Relaxed structures from a DFT study of SiH2Cl2 adsorbed on amorphous SiO2 with 2.1 OSiMe3 and 2.1 OH per nm²

They can include metastable forms and reference structures, such as a clean host or a free molecule. Learned potentials proposed many of the starting structures, and made any amorphous part.

A slab (C9Cl2H38O60Si33), relaxed in r2SCAN+rVV10 with the first 34 atoms held:
142
Lattice="12.0481 0 0 -0.1842 12.0409 0 0 0 35" pbc="T T F"
H 6.495 8.504 5
H 1.397 2.37 5.221
H 5.891 4.253 5.189
H 11.44 11.547 5.236
O 0.269 11.591 5.618
O 0.771 2.226 5.933
O 8.161 3.645 6.092
H 10.633 4.226 6.212
Si 6.606 3.958 6.436
Si 6.571 8.685 6.449
Si 0.771 0.764 6.654
O 7.192 10.182 6.744
H 2.94 4.14 6.884
Si 9.444 3.98 7.027
O 5.941 2.668 7.147
O 7.549 7.546 7.092
O 5.076 8.57 7.086
O 2.237 0.405 7.21
O 6.488 5.182 7.481
O 9.145 0.083 7.704
O 11.695 0.874 7.784
O 9.067 5.368 7.81
O 3.884 10.753 7.875
O 9.703 2.679 7.951
Si 7.654 6.183 7.968
Si 7.948 10.878 8
Si 3.326 0.06 8.346
Si 10.2 1.178 8.301
Si 4.285 9.267 8.312
O 8.806 9.659 8.647
O 2.967 8.441 8.835
O 6.863 11.426 9.101
O 5.329 9.28 9.562
O 2.308 11.819 9.685
Si 3.01 4.298 8.333
O 3.011 5.894 8.457
O 4.473 1.163 8.662
Si 5.365 2.517 8.669
O 4.381 3.746 8.988
O 1.802 3.608 9.169
O 7.328 6.43 9.535
Si 2.853 7.02 9.575
O 6.53 2.627 9.812
O 10.332 1.085 9.906
Si 9.207 9.469 10.208
O 1.418 6.792 10.29
O 10.697 10.002 10.446
O 11.735 3.244 10.57
O 4.145 7.021 10.571
Si 1.301 3.318 10.687
O 9.007 7.964 10.728
Si 7.105 11.477 10.697
O 9.047 3.161 10.797
Si 10.456 2.337 10.94
Si 4.965 8.395 10.908
Si 7.605 2.436 11.015
Si 7.665 7.076 10.975
Si 2.017 0.298 11.139
O 7.926 0.855 11.072
O 8.193 10.365 11.099
O 1.986 1.932 11.224
O 0.325 11.837 11.35
O 6.412 7.996 11.497
O 1.672 4.582 11.665
O 5.846 11.262 11.688
Si 1.155 6.134 11.757
O 3.953 9.243 11.841
Si 11.439 10.595 11.752
O 7.945 6.023 12.156
O 11.681 6.201 12.315
O 0.306 9.366 12.258
O 2.767 11.626 12.266
O 10.721 1.797 12.432
O 7.128 2.77 12.534
O 1.942 7.175 12.746
O 10.34 11.196 12.806
Si 3.358 10.268 12.943
Si 1.152 8.491 13.334
H 7.995 10.316 13.342
Si 5.949 11.224 13.331
Si 10.297 0.644 13.478
Si 8.256 6.338 13.742
O 8.741 0.945 13.832
Si 7.365 1.804 13.839
O 9.699 7.088 13.808
O 7.153 10.24 13.81
O 6.202 0.69 13.872
Si 11.228 6.605 13.855
O 2.273 9.513 13.884
O 4.579 10.635 13.929
H 7.071 8.228 14.088
O 7.121 7.306 14.379
O 0.062 7.903 14.364
O 8.441 5.013 14.609
H 4.408 3.784 14.67
H 7.849 4.253 14.698
O 11.173 0.706 14.812
O 11.539 5.379 14.822
H 1.863 3.46 15.109
O 7.226 2.707 15.158
H 5.381 5.151 15.24
H 4.429 7.87 15.239
H 10.309 9.714 15.33
H 0.397 2.586 15.545
C 4.876 4.232 15.552
H 2.264 6.373 15.842
H 8.868 10.632 15.795
C 1.108 3.338 15.89
H 4.618 1.041 16.034
H 1.071 10.824 15.981
C 9.898 10.397 16.078
H 4.081 4.517 16.244
Si 0.268 4.96 16.228
H 6.184 9.344 16.177
Si 6.065 3.04 16.339
Si 10.934 11.933 16.273
Si 5.004 8.508 16.434
H 1.452 0.358 16.75
C 1.542 6.254 16.656
C 0.636 11.509 16.713
C 5.228 1.457 16.837
H 1.613 2.954 16.781
H 1.094 7.23 16.849
H 9.856 9.852 17.025
H 5.954 0.695 17.133
H 9.372 1.401 17.129
H 10.201 4.177 17.214
Cl 3.572 9.692 17.293
H 7.571 4.666 17.416
C 10.336 1.045 17.505
C 11.004 4.841 17.539
H 2.102 5.961 17.549
H 4.576 1.635 17.697
H 10.963 1.918 17.692
C 7.017 3.784 17.744
H 10.561 5.823 17.725
H 0.689 11.019 17.688
Cl 5.532 7.051 17.774
H 7.732 3.067 18.155
H 10.16 0.546 18.461
H 11.396 4.468 18.488
H 6.349 4.091 18.552

A slab (C9Cl2H38O60Si33), relaxed in r2SCAN+rVV10 with the first 34 atoms held:
142
Lattice="12.0481 0 0 -0.1842 12.0409 0 0 0 35" pbc="T T F"
H 6.495 8.504 5
H 1.397 2.37 5.221
H 5.891 4.253 5.189
H 11.44 11.547 5.236
O 0.269 11.591 5.618
O 0.771 2.226 5.933
O 8.161 3.645 6.092
H 10.633 4.226 6.212
Si 6.606 3.958 6.436
Si 6.571 8.685 6.449
Si 0.771 0.764 6.654
O 7.192 10.182 6.744
H 2.94 4.14 6.884
Si 9.444 3.98 7.027
O 5.941 2.668 7.147
O 7.549 7.546 7.092
O 5.076 8.57 7.086
O 2.237 0.405 7.21
O 6.488 5.182 7.481
O 9.145 0.083 7.704
O 11.695 0.874 7.784
O 9.067 5.368 7.81
O 3.884 10.753 7.875
O 9.703 2.679 7.951
Si 7.654 6.183 7.968
Si 7.948 10.878 8
Si 3.326 0.06 8.346
Si 10.2 1.178 8.301
Si 4.285 9.267 8.312
O 8.806 9.659 8.647
O 2.967 8.441 8.835
O 6.863 11.426 9.101
O 5.329 9.28 9.562
O 2.308 11.819 9.685
Si 3.016 4.296 8.331
O 3.02 5.893 8.455
O 4.471 1.163 8.661
Si 5.365 2.513 8.665
O 4.385 3.744 8.991
O 1.806 3.601 9.159
O 7.327 6.421 9.538
Si 2.851 7.018 9.57
O 6.542 2.616 9.791
O 10.343 1.092 9.908
Si 9.211 9.473 10.209
O 1.407 6.776 10.274
O 10.695 10.012 10.47
O 11.741 3.262 10.57
O 4.136 7.025 10.575
Si 1.309 3.318 10.678
O 9.02 7.957 10.711
Si 7.106 11.462 10.71
O 9.05 3.159 10.785
Si 10.465 2.347 10.938
Si 4.961 8.399 10.907
Si 7.61 2.429 10.996
Si 7.667 7.094 10.963
Si 2.013 0.293 11.137
O 7.92 0.848 11.091
O 8.188 10.348 11.088
O 1.974 1.926 11.22
O 0.336 11.806 11.376
O 6.41 7.998 11.486
O 1.715 4.578 11.649
Si 1.183 6.123 11.75
O 5.855 11.233 11.713
O 3.953 9.246 11.844
Si 11.4 10.608 11.797
O 7.954 6.06 12.169
O 2.78 11.643 12.259
O 10.73 1.829 12.437
O 11.731 6.127 12.37
O 0.197 9.349 12.364
O 7.108 2.806 12.494
O 1.959 7.207 12.699
O 10.316 11.263 12.822
Si 3.364 10.284 12.934
Si 1.15 8.481 13.347
Si 5.966 11.229 13.362
Si 10.277 0.7 13.503
H 4.294 3.113 13.626
Si 8.295 6.402 13.726
Si 7.334 1.871 13.822
H 5.026 4.707 13.815
O 9.768 7.071 13.831
H 7.254 9.433 13.815
O 6.216 0.715 13.852
O 8.759 1.119 13.91
Si 11.282 6.538 13.901
O 2.257 9.537 13.863
O 7.217 10.399 13.924
O 4.562 10.666 13.934
O 7.217 7.541 14.205
C 4.511 3.904 14.349
O 0.161 7.794 14.428
H 3.554 4.301 14.695
H 7.774 4.346 14.727
O 8.35 5.126 14.682
O 11.174 0.748 14.834
O 11.494 5.294 14.877
O 7.039 2.824 15.099
H 7.092 7.652 15.154
H 10.539 9.633 15.198
Cl 3.99 7.253 15.456
H 9.068 10.492 15.654
H 1.262 10.947 15.715
H 4.461 1.02 15.807
H 0.565 2.674 15.809
Si 5.54 3.251 15.757
C 10.098 10.281 15.958
H 1.879 3.821 16.086
Si 11.063 11.853 16.212
C 4.755 1.764 16.549
C 0.909 3.482 16.459
Si 11.737 4.886 16.465
H 3.611 9.922 16.52
C 0.813 11.507 16.539
H 6.402 5.421 16.591
H 1.564 0.392 16.663
H 9.642 3.585 16.658
H 1.348 6.665 16.92
Si 4.279 8.669 16.895
H 10.061 9.716 16.895
C 5.927 4.544 17.035
H 3.859 2.066 17.099
Cl 6.298 9.027 17.077
C 10.11 4.396 17.218
H 9.415 5.238 17.211
H 5.436 1.286 17.259
H 11.771 7.218 17.321
H 9.453 1.045 17.383
C 0.398 6.36 17.364
H 0.934 10.914 17.449
H 1.063 3.075 17.462
H 5.014 4.873 17.537
C 10.488 0.777 17.611
H 11.034 1.699 17.812
H 6.607 4.144 17.792
H 3.812 8.121 18.181
H 10.241 4.068 18.253
H 0.574 6.122 18.417
H 10.484 0.181 18.527

A slab (C9Cl2H38O60Si33), relaxed in r2SCAN+rVV10 with the first 34 atoms held:
142
Lattice="12.0481 0 0 -0.1842 12.0409 0 0 0 35" pbc="T T F"
H 6.495 8.504 5
H 1.397 2.37 5.221
H 5.891 4.253 5.189
H 11.44 11.547 5.236
O 0.269 11.591 5.618
O 0.771 2.226 5.933
O 8.161 3.645 6.092
H 10.633 4.226 6.212
Si 6.606 3.958 6.436
Si 6.571 8.685 6.449
Si 0.771 0.764 6.654
O 7.192 10.182 6.744
H 2.94 4.14 6.884
Si 9.444 3.98 7.027
O 5.941 2.668 7.147
O 7.549 7.546 7.092
O 5.076 8.57 7.086
O 2.237 0.405 7.21
O 6.488 5.182 7.481
O 9.145 0.083 7.704
O 11.695 0.874 7.784
O 9.067 5.368 7.81
O 3.884 10.753 7.875
O 9.703 2.679 7.951
Si 7.654 6.183 7.968
Si 7.948 10.878 8
Si 3.326 0.06 8.346
Si 10.2 1.178 8.301
Si 4.285 9.267 8.312
O 8.806 9.659 8.647
O 2.967 8.441 8.835
O 6.863 11.426 9.101
O 5.329 9.28 9.562
O 2.308 11.819 9.685
Si 3.014 4.296 8.331
O 3.023 5.893 8.45
O 4.474 1.161 8.661
Si 5.366 2.514 8.668
O 4.383 3.743 8.99
O 1.803 3.608 9.165
O 7.325 6.43 9.534
Si 2.856 7.017 9.568
O 6.533 2.615 9.809
O 10.332 1.089 9.906
Si 9.203 9.467 10.209
O 1.416 6.783 10.271
O 10.687 10.008 10.46
O 11.733 3.248 10.566
O 4.144 7.02 10.569
Si 1.3 3.318 10.682
O 9.007 7.962 10.726
Si 7.099 11.477 10.699
O 9.041 3.159 10.802
Si 10.455 2.342 10.941
Si 4.966 8.393 10.907
Si 7.602 2.429 11.017
Si 7.664 7.074 10.974
Si 2.01 0.297 11.137
O 7.933 0.848 11.08
O 8.18 10.355 11.101
O 1.981 1.93 11.221
O 0.318 11.837 11.352
O 6.411 7.991 11.498
O 1.678 4.582 11.657
Si 1.158 6.132 11.741
O 5.84 11.268 11.692
O 3.955 9.242 11.839
Si 11.42 10.609 11.767
O 7.951 6.019 12.149
O 11.686 6.195 12.301
O 0.276 9.379 12.295
O 2.756 11.621 12.266
O 10.724 1.81 12.434
O 7.102 2.764 12.526
O 1.943 7.185 12.718
O 10.318 11.224 12.81
Si 3.358 10.267 12.939
H 7.949 10.234 13.226
Si 1.148 8.485 13.331
Si 5.952 11.214 13.338
Si 10.29 0.672 13.494
Si 8.275 6.315 13.736
Si 11.236 6.582 13.843
O 9.711 7.081 13.8
O 7.16 10.223 13.786
O 6.217 0.675 13.889
O 8.75 1.016 13.875
Si 7.344 1.824 13.851
O 2.277 9.502 13.881
O 4.569 10.643 13.93
H 7.074 8.184 14.188
H 4.445 4.059 14.354
O 7.134 7.244 14.41
O 0.085 7.863 14.37
O 8.496 4.966 14.559
H 7.866 4.245 14.705
O 11.19 0.717 14.814
O 11.535 5.336 14.787
H 5.445 5.357 15.032
O 7.137 2.751 15.148
C 4.86 4.466 15.28
H 4.65 8.05 15.28
H 10.453 9.664 15.264
H 1.907 3.568 15.441
H 0.449 2.587 15.582
H 4.339 1.305 15.749
H 8.999 10.552 15.735
H 1.201 10.861 15.819
H 4.026 4.793 15.907
C 10.032 10.331 16.02
C 1.035 3.367 16.07
Si 5.879 3.2 16.184
Si 11.036 11.882 16.239
Si 0.032 4.915 16.296
H 1.949 6.473 16.279
C 4.872 1.701 16.616
Si 4.569 8.654 16.618
C 0.77 11.496 16.596
H 1.555 0.366 16.653
H 9.912 3.924 16.919
H 3.325 9.406 16.852
Cl 6.153 9.915 16.918
H 5.49 0.897 17.021
H 1.397 2.98 17.026
C 1.113 6.282 16.958
H 9.991 9.773 16.96
H 0.563 7.218 17.077
H 9.457 1.22 17.275
H 4.13 1.965 17.375
C 10.581 4.662 17.365
H 7.312 4.801 17.39
H 10.021 5.596 17.454
H 0.871 10.967 17.548
C 10.466 0.908 17.562
H 11.055 1.81 17.738
C 6.723 3.924 17.668
H 1.535 6.01 17.928
Cl 4.684 7.147 18.003
H 7.394 3.2 18.136
H 5.992 4.239 18.416
H 10.841 4.33 18.373
H 10.391 0.364 18.507
